Relaxed crystal structures

Sc2CuSb3 (P21/m), no spin, relaxed in r2SCAN+rVV10:
{"group": "P2_1/m", "cell": {"a": 7.975, "b": 4.069, "c": 8.359, "beta": 90.12}, "sites": [["Cu", "2e", 0.0893, 0.25, 0.0502], ["Sb", "2e", 0.703, 0.25, -0.0274], ["Sc", "2e", 0.1545, 0.75, 0.3456], ["Sc", "2e", 0.6503, 0.75, 0.2432], ["Sb", "2e", 0.0934, 0.75, 0.6898], ["Sb", "2e", 0.5801, 0.75, 0.6266]]}

CuSn2Sb3 (R3m), relaxed in r2SCAN+rVV10:
{"group": "R3m", "cell": {"a": 4.383, "c": 27.822}, "sites": [["Sb", "3a", 0, 0, 0], ["Sn", "3a", 0, 0, 0.3923], ["Sb", "3a", 0, 0, 0.788], ["Sn", "3a", 0, 0, 0.1862], ["Sb", "3a", 0, 0, 0.5955], ["Cu", "3a", 0, 0, 0.8928]]}
